Relaxed structures: amorphous Sn66Zn18Ge16 oxide

A learned potential made each cell by melting and quenching, and DFT then relaxed it at 0 K.

A cell of the glass, with its volume free (Ge6O64Sn23Zn6), relaxed in r2SCAN+rVV10:
99
Lattice="10.7124 0 0 0 10.7124 0 0 0 10.7124" pbc="T T T"
O 5.962 8.466 0.077
O 0.509 6.839 0.166
Ge 0.101 5.185 0.386
O 6.803 5.649 0.399
O 3.993 6.467 0.634
O 8.592 8.164 0.657
O 9.799 0.023 0.762
Sn 5.57 10.374 0.927
O 3.232 1.87 1.206
O 1.712 8.96 1.169
Ge 2.538 10.615 1.161
O 5.934 1.653 1.271
O 8.565 2.648 1.273
Zn 1.581 2.745 1.473
Zn 10.286 8.798 1.551
O 4.754 4.296 1.666
Sn 6.908 7.56 1.651
Sn 8.151 4.549 1.751
Ge 4.628 2.553 1.984
O 10.304 4.906 2.106
O 3.992 10.19 2.252
Sn 9.422 1.124 2.375
O 2.336 6.31 2.356
O 6.757 9.541 2.421
Ge 4.077 5.787 2.458
O 1.599 0.342 2.641
O 8.089 6.345 2.715
O 0.114 2.379 2.819
O 5.276 7.072 2.823
O 2.317 3.725 3.126
O 0.115 7.966 3.441
O 9.423 10.026 3.387
O 7.855 1.354 3.632
O 7.256 4.043 3.607
O 4.803 2.389 3.741
Ge 1.641 7.149 3.704
Sn 0.423 4.076 3.83
Sn 2.797 10.493 4.119
Sn 7.536 10.144 4.247
O 4.163 5.272 4.302
O 2.737 8.37 4.253
Zn 4.778 8.125 4.426
Zn 8.023 5.674 4.546
Sn 6.658 2.544 4.801
O 1.213 5.806 4.773
Sn 3.281 3.435 4.93
O 6.683 8.47 4.918
O 4.537 10.004 4.916
O 9.617 4.593 5.037
Sn 10.422 8.963 5.198
O 1.02 10.466 5.261
O 2.947 1.433 5.417
O 1.267 3.344 5.545
O 6.531 0.66 5.578
O 9.287 7.139 5.778
O 5.21 3.464 6.014
O 6.826 6.128 5.977
O 8.732 9.651 5.961
Sn 4.947 5.624 6.323
Sn 1.099 1.507 6.42
O 9.87 1.945 6.384
Sn 10.608 5.741 6.432
O 4.238 7.476 6.44
O 0.902 7.744 6.536
Sn 7.606 7.939 6.638
O 3.212 4.673 6.74
Sn 5.228 10.427 6.754
O 7.301 2.634 6.923
O 3.41 9.887 7.396
Ge 8.942 2.785 7.576
Sn 2.62 7.964 7.557
O 8.894 4.582 7.691
O 6.482 9.215 7.772
O 0.947 0.15 7.948
O 4.82 1.203 8.09
O 2.166 2.325 8.057
Sn 5.566 3.071 8.099
O 0.611 5.022 8.079
O 5.782 5.21 8.229
Sn 2.369 4.311 8.605
O 7.932 7.203 8.565
O 9.357 9.544 8.821
Sn 2.832 0.486 8.871
O 2.869 6.361 8.904
O 9.308 1.963 9.13
Sn 7.691 5.294 9.175
O 2.079 8.83 9.257
O 4.082 3.626 9.437
Sn 10.412 0.295 9.541
O 6.944 3.372 9.535
Sn 7.692 8.977 9.689
O 7.005 0.086 10.242
Zn 4.934 5.111 10.374
O 1.492 0.751 10.483
Zn 7.631 1.864 10.494
O 3.846 10.462 10.471
O 1.37 4.055 10.634
O 9.161 4.91 10.562
Sn 2.391 7.467 10.687

A cell of the glass, with its volume free (Ge6O64Sn23Zn6), relaxed in r2SCAN+rVV10:
99
Lattice="10.7706 0 0 0 10.7706 0 0 0 10.7706" pbc="T T T"
Sn 3.07 8.88 0.194
Sn 5.058 1.283 0.315
O 9.542 1.444 0.348
O 8.052 4.08 0.447
O 10.392 5.273 0.448
O 1.6 7.353 0.523
O 5.123 5.756 0.707
O 2.57 4.726 0.901
O 8.83 7.47 0.952
O 3.955 10.508 0.997
Sn 0.822 3.745 1.065
O 6.278 8.384 1.198
O 1.578 9.922 1.299
Sn 0.076 8.558 1.368
Sn 8.226 2.129 1.622
Sn 8.63 5.58 1.65
Ge 7.685 9.311 1.708
O 3.654 7.933 1.977
O 7.045 0.254 2.102
O 1.28 2.006 2.053
O 9.452 9.765 2.108
O 4.32 1.858 2.201
Sn 2.35 6.399 2.204
O 9.918 3.459 2.266
Sn 5.415 6.998 2.328
Sn 2.687 0.371 2.535
O 7.001 5.867 2.804
O 6.94 2.74 3.011
O 1.177 4.881 3.048
O 0.891 7.602 3.032
O 9.439 1.268 3.295
O 3.883 5.65 3.348
O 9.381 6.081 3.445
Sn 5.745 1.057 3.49
Ge 0.037 2.385 3.473
O 7.659 8.837 3.512
O 4.187 10.565 3.838
O 1.396 10.378 4.053
Ge 10.69 5.29 4.236
O 5.476 7.663 4.35
Sn 8.878 10.314 4.282
Zn 7.703 7.076 4.383
O 1.489 2.233 4.544
Zn 6.674 3.754 4.637
O 10.145 3.677 4.828
O 7.037 0.25 4.934
Sn 1.081 8.449 4.88
O 9.92 8.815 5.015
O 5.227 2.225 5.073
O 2.937 7.835 5.193
Zn 4.496 9.214 5.208
Sn 4.267 6.218 5.251
Zn 3.351 2.69 5.434
O 6.103 5.334 5.49
O 0.465 6.363 5.524
Sn 1.035 0.689 5.818
O 9.8 0.874 5.775
O 7.587 2.801 6.147
O 8.321 6.517 6.207
O 2.878 1.059 6.398
O 3.658 4.402 6.352
Sn 6.368 1.181 6.639
O 1.23 9.63 6.625
Sn 9.486 2.793 6.666
O 4.993 10.218 6.911
O 4.7 6.955 7.094
O 0.635 2.266 7.244
Sn 6.649 6.277 7.307
Sn 10.09 6.544 7.264
O 10.074 4.556 7.586
O 4.877 2.227 7.753
O 7.539 0.243 7.927
Ge 4.594 3.986 7.872
O 9.551 8.433 7.865
Sn 3.594 0.458 8.142
O 1.158 7.19 8.068
O 6.186 4.62 8.273
Zn 3.095 6.882 8.376
Sn 0.591 9.162 8.485
O 8.848 2.588 8.641
O 6.887 7.824 8.58
Zn 5.503 9.083 8.759
O 10.531 0.334 8.875
Ge 0.789 1.783 8.957
O 3.543 4.95 9.011
O 8.801 6.131 9.028
O 2.39 9.769 9.122
O 2.468 1.652 9.316
O 5.035 0.089 9.461
Sn 8.426 0.775 9.601
Sn 9.361 4.286 9.609
O 4.153 7.903 9.646
Sn 8.558 8.05 9.689
O 0.426 3.236 9.912
O 10.424 8.772 10.21
O 4.564 3.039 10.342
O 7.891 9.761 10.534
Ge 4.097 4.642 10.719
O 6.956 1.717 10.755

A cell of the glass, with its volume free (Ge6O64Sn23Zn6), relaxed in r2SCAN+rVV10:
99
Lattice="10.7732 0 0 0 10.7732 0 0 0 10.7732" pbc="T T T"
O 2.291 3.279 0.106
O 8.882 10.269 0.114
O 6.878 6.447 0.232
O 6.217 9.756 0.39
Sn 0.583 4.45 0.474
O 9.394 4.653 0.745
Sn 2.2 7.408 0.661
O 1.085 0.631 0.839
Sn 7.59 8.344 0.857
Sn 8.027 3.254 1.082
O 3.507 5.912 1.293
O 6.77 1.624 1.352
O 4.215 0.875 1.475
O 6.128 4.016 1.485
Sn 5.453 5.98 1.54
Ge 9.517 0.23 1.627
Sn 2.349 1.898 1.733
O 9.603 1.978 1.68
Sn 4.669 9.55 1.651
O 0.916 6.141 1.763
O 2.821 8.897 1.977
Ge 5.339 2.324 2.133
O 5.845 7.895 2.101
O 8.987 7.864 2.078
O 0.905 3.354 2.251
O 3.795 3.146 2.422
O 10.594 10.149 2.665
O 8.092 10.447 2.65
Zn 3.197 4.839 3.035
Ge 10.183 3.055 3.288
O 8.364 3.408 3.253
Zn 1.669 9.792 3.332
O 5.07 5.578 3.496
O 2.269 0.974 3.603
Sn 0.429 6.251 3.717
O 5.027 10.046 3.666
O 5.997 2.019 3.833
Sn 9.43 8.831 3.784
O 0.584 8.175 3.897
Sn 6.82 0.075 4.123
O 10.57 1.732 4.309
O 10.501 4.504 4.268
O 2.381 6.013 4.268
O 9.307 6.835 4.488
O 7.666 9.046 4.733
Sn 7.349 3.204 5.036
O 2.565 3.438 4.954
Ge 5.536 6.025 5.109
O 2.375 9.268 5.116
Ge 2.401 1.734 5.244
O 7.108 5.225 5.222
O 8.067 1.175 5.342
Sn 4.153 9.734 5.614
O 10.213 9.868 5.552
O 5.397 7.71 5.689
O 3.791 0.931 5.975
Sn 10.143 0.992 6.072
Sn 2.521 5.123 6.064
Sn 9.237 5.652 6.074
O 0.526 6.168 6.113
Zn 0.878 8.554 6.073
O 6.073 10.403 6.127
O 4.536 5.055 6.177
O 8.956 3.698 6.295
O 1.227 1.56 6.626
Sn 7.09 8.614 6.617
O 6.324 2.694 6.683
O 8.024 6.931 7.1
Sn 7.178 0.985 7.344
O 2.643 6.875 7.437
O 3.873 9.475 7.599
O 9.104 1.613 7.708
O 1.692 4.411 7.738
O 8.257 9.929 7.668
Zn 5.319 4.038 7.907
O 0.053 8.126 7.851
Zn 4.149 0.727 8.11
O 3.896 2.747 8.221
O 9.766 5.379 8.193
Sn 0.799 6.282 8.207
O 6.188 8.221 8.408
Sn 4.208 7.689 8.483
Sn 9.073 3.477 8.584
O 7.299 4.49 8.606
O 5.971 0.731 8.832
O 5.12 5.89 8.784
O 0.077 0.029 8.907
Sn 2.058 2.765 8.894
Sn 7.131 6.433 8.967
Sn 9.645 9.261 9.034
O 2.596 0.773 9.376
O 0.125 3.202 9.53
O 8.541 7.819 9.828
O 8.129 2.405 10.038
O 1.333 6.018 10.1
Ge 1.342 10.539 10.097
Zn 6.999 0.661 10.434
O 3.756 8.17 10.365
O 1 8.831 10.461

A cell of the glass, with its volume free (Ge6O64Sn23Zn6), relaxed in r2SCAN+rVV10:
99
Lattice="10.8454 0 0 0 10.8454 0 0 0 10.8454" pbc="T T T"
Ge 0.624 6.224 0.058
O 0.705 9.981 0.092
O 1.186 1.913 1.035
O 8.367 6.745 1.077
O 1.553 7.453 1.139
O 9.059 9.747 1.14
O 3.826 1.197 1.191
Sn 7.002 3.102 1.323
O 6.005 5.117 1.264
O 3.306 4.546 1.428
O 0.117 5.175 1.432
O 3.659 9.377 1.496
Sn 10.752 8.78 1.563
Sn 6.453 7.307 1.671
Zn 1.577 3.736 1.773
Sn 5.146 10.683 1.823
O 6.927 1.03 1.953
O 6.582 9.284 2.146
Zn 3.02 7.783 2.333
O 8.532 3.978 2.355
Ge 8.263 10.693 2.367
O 9.605 1.228 2.541
Sn 9.308 5.838 2.636
O 4.7 6.918 2.573
Sn 0.785 1.012 2.724
O 5.588 3.182 3.017
Sn 4.521 4.918 3.019
O 10.228 7.585 3.137
O 0.613 9.864 3.086
O 0.736 2.959 3.445
O 7.435 6.579 3.361
O 4.861 0.14 3.849
Sn 9.547 2.919 3.821
O 2.299 0.972 4.008
O 8.491 10.115 4.004
O 2.855 4.547 4.219
O 2.558 8.369 4.176
O 7.742 2.181 4.332
O 9.838 4.869 4.362
Sn 5.785 1.933 4.623
Sn 3.151 10.185 4.718
Sn 0.405 8.424 4.793
O 5.143 5.677 4.883
Ge 6.64 6.604 4.95
Zn 2.196 2.628 5.086
O 0.92 6.554 5.193
O 10.108 1.802 5.387
Sn 8.523 0.614 5.49
O 6.598 8.186 5.647
O 4.149 2.351 5.65
Sn 2.632 5.724 5.806
O 1.141 9.973 5.811
O 7.792 5.611 5.863
O 6.556 0.627 5.955
O 9.683 7.638 6.117
Sn 9.987 5.62 6.212
O 6.32 3.423 6.459
O 3.555 10.387 6.661
O 9.026 10.197 6.839
O 1.736 1.992 7.033
O 0.863 4.867 6.951
O 3.375 7.087 6.982
O 3.235 4.231 7.108
Sn 7.992 8.578 7.063
Ge 4.731 3.191 7.221
Zn 5.338 0.029 7.257
Sn 1.754 0.027 7.545
O 9.05 4.248 7.582
Sn 7.082 4.901 7.67
O 7.498 6.885 8.085
O 6.411 9.505 8.133
O 4.833 1.696 8.22
Sn 1.68 3.608 8.302
O 5.285 4.486 8.502
O 0.027 0.024 8.64
O 1.396 8.602 8.574
Sn 2.974 7.268 8.878
O 9.128 8.622 8.901
O 2.548 0.517 9.433
O 0.196 2.912 9.414
O 3.938 8.979 9.371
Ge 10.76 9.219 9.378
Sn 9.264 3.777 9.614
O 1.774 5.753 9.617
O 7.584 4.97 9.731
Ge 5.676 9.178 9.678
O 3.1 3.316 9.753
O 10.075 5.603 9.791
Sn 8.434 6.917 9.907
Sn 4.186 1.562 10.129
Zn 0.648 1.155 10.231
O 4.304 6.559 10.167
Sn 4.539 4.67 10.548
O 6.62 7.943 10.528
O 5.569 10.727 10.519
O 10.416 7.746 10.662
O 8.434 2.516 10.837
O 5.569 2.923 10.767
Zn 2.708 9.886 10.796
